Relaxed point defects in Mg2CdZn2S5 (I-4m2)

Each is one defect in a periodic cell, named by the atoms that it adds and removes. Nearby atoms may have rearranged, and its site needn't be the most stable one. Unless it was free, the lattice is the bulk crystal's, which may come from another functional.

One S vacancy (Cd9Mg18S44Zn18), relaxed in HSE06:
89
Lattice="11.8823 0 0 0 11.8823 0 -5.9411 -5.9411 14.0826" pbc="T T T"
Cd 0 7.922 0.047
Cd 0 0.492 0.271
Cd 0 3.469 0.271
S 3.952 1.98 1.527
S 7.93 1.98 1.527
S 0 5.796 1.501
S 0 10.047 1.501
S 3.958 5.936 1.565
S 7.925 5.936 1.565
S 3.958 9.907 1.565
S 7.925 9.907 1.565
Mg 2.026 1.98 2.964
Mg 5.941 1.98 2.963
Mg 9.856 1.98 2.964
Mg 1.954 5.932 2.955
Mg 5.941 5.941 2.977
Mg 9.928 5.932 2.955
Mg 1.954 9.911 2.955
Mg 5.941 9.903 2.977
Mg 9.928 9.911 2.955
S 1.956 0.022 4.389
S 5.941 0.008 4.403
S 9.926 0.022 4.389
S 1.956 3.939 4.389
S 9.926 3.939 4.389
S 5.941 3.952 4.403
S 1.964 7.922 4.386
S 5.941 7.922 4.408
S 9.918 7.922 4.386
Zn 0 0.014 5.749
Zn 3.959 0.009 5.716
Zn 7.923 0.009 5.716
Zn 0 3.946 5.749
Zn 3.959 3.952 5.716
Zn 7.923 3.952 5.716
Zn 0 7.922 5.722
Zn 3.95 7.922 5.704
Zn 7.932 7.922 5.704
S 0 -1.976 7.033
S 3.953 -1.976 7.009
S 7.929 -1.976 7.009
S 3.957 1.98 7.029
S 7.925 1.98 7.029
S 0 5.937 7.033
S 3.953 5.937 7.009
S 7.929 5.937 7.009
S 0 1.98 7.071
Zn -1.988 -1.977 8.343
Zn 1.988 -1.977 8.343
Zn 5.941 -1.982 8.324
Zn 5.941 1.98 8.348
Zn -1.988 5.937 8.343
Zn 1.988 5.937 8.343
Zn 5.941 5.943 8.324
Zn -1.999 1.98 8.373
Zn 1.999 1.98 8.373
S -1.993 -3.961 9.647
S 1.993 -3.961 9.647
S 5.941 -3.961 9.629
S 5.941 -0.007 9.643
S 5.941 3.968 9.643
S -2.008 -0.009 9.673
S 2.008 -0.009 9.673
S -2.008 3.969 9.673
S 2.008 3.969 9.673
Mg -3.971 -3.961 11.103
Mg 0 -3.961 11.064
Mg 3.971 -3.961 11.103
Mg -3.995 -0.034 11.133
Mg 0 0.001 11.07
Mg 3.995 -0.034 11.133
Mg -3.995 3.995 11.133
Mg 0 3.96 11.07
Mg 3.995 3.995 11.133
S 0 -1.98 12.488
S -3.976 1.98 12.515
S 0 1.98 12.495
S 3.976 1.98 12.515
S 0 5.941 12.488
S -4.048 -2.015 12.565
S 4.048 -2.015 12.565
S -4.048 5.976 12.565
S 4.048 5.976 12.565
Cd -2.01 -1.958 14.028
Cd 2.01 -1.958 14.028
Cd -2.01 5.919 14.028
Cd 2.01 5.919 14.028
Cd -1.985 1.98 14.071
Cd 1.985 1.98 14.071
